Relaxed crystal structures

Ti3CN2 (P-3m1), relaxed in r2SCAN:
{"group": "P-3m1", "cell": {"a": 3.013, "c": 7.392}, "sites": [["C", "1a", 0, 0, 0], ["Ti", "2d", "1/3", "2/3", 0.165], ["Ti", "1b", 0, 0, 0.5], ["N", "2d", "1/3", "2/3", 0.6625]]}

LaN2 (C2/c), relaxed in r2SCAN:
{"group": "C2/c", "cell": {"a": 6.725, "b": 4.118, "c": 6.52, "beta": 103.54}, "sites": [["La", "4e", 0, 0.2092, 0.25], ["N", "8f", 0.3013, 0.132, 0.0526]]}

MgTiVN3 (P63mc), relaxed in r2SCAN:
{"group": "P6_3mc", "cell": {"a": 2.919, "c": 14.983}, "sites": [["V", "2a", 0, 0, 0.25], ["Ti", "2b", "1/3", "2/3", 0.0871], ["Mg", "2b", "1/3", "2/3", 0.417], ["N", "2a", 0, 0, 0.0107], ["N", "2b", "1/3", "2/3", 0.6684], ["N", "2b", "1/3", "2/3", 0.8309]]}

ScTi2N3 (P63/mmc), relaxed in r2SCAN:
{"group": "P6_3/mmc", "cell": {"a": 3.036, "c": 15.238}, "sites": [["Sc", "2a", 0, 0, 0], ["Ti", "4f", "1/3", "2/3", 0.6654], ["N", "4f", "1/3", "2/3", 0.0886], ["N", "2b", 0, 0, 0.25]]}

MgTiNbN3 (P63mc), relaxed in r2SCAN:
{"group": "P6_3mc", "cell": {"a": 3.006, "c": 15.339}, "sites": [["Nb", "2a", 0, 0, 0.25], ["Ti", "2b", "1/3", "2/3", 0.0832], ["Mg", "2b", "1/3", "2/3", 0.4192], ["N", "2a", 0, 0, 0.0102], ["N", "2b", "1/3", "2/3", 0.6613], ["N", "2b", "1/3", "2/3", 0.8357]]}

Ti5VC3N3 (C2/m), relaxed in r2SCAN:
{"group": "C2/m", "cell": {"a": 9.519, "b": 4.244, "c": 6.021, "beta": 108.75}, "sites": [["V", "2a", 0, 0, 0], ["Ti", "2c", 0, 0, 0.5], ["Ti", "4i", 0.3334, 0, 0.6666], ["Ti", "4i", 0.3321, 0, 0.1635], ["C", "2b", 0, 0.5, 0], ["C", "4i", 0.1651, 0, 0.3304], ["N", "2d", 0, 0.5, 0.5], ["N", "4i", 0.1671, 0, 0.8337]]}

Ti3CN2 (C2/m), relaxed in r2SCAN:
{"group": "C2/m", "cell": {"a": 5.219, "b": 9.039, "c": 5.227, "beta": 109.48}, "sites": [["N", "2a", 0, 0, 0], ["N", "2d", 0, 0.5, 0.5], ["C", "4g", 0, 0.3333, 0], ["N", "4h", 0, 0.1676, 0.5], ["Ti", "4i", 0.2549, 0, 0.7491], ["Ti", "8j", 0.2507, 0.1683, 0.2457]]}

Ti3CN2 (C2/c), relaxed in r2SCAN:
{"group": "C2/c", "cell": {"a": 5.228, "b": 9.039, "c": 5.222, "beta": 109.66}, "sites": [["C", "4e", 0, 0.0828, 0.25], ["N", "4e", 0, 0.4168, 0.25], ["N", "4e", 0, 0.7505, 0.25], ["Ti", "4d", 0.25, 0.25, 0.5], ["Ti", "8f", 0.2459, 0.0817, 0.0044]]}
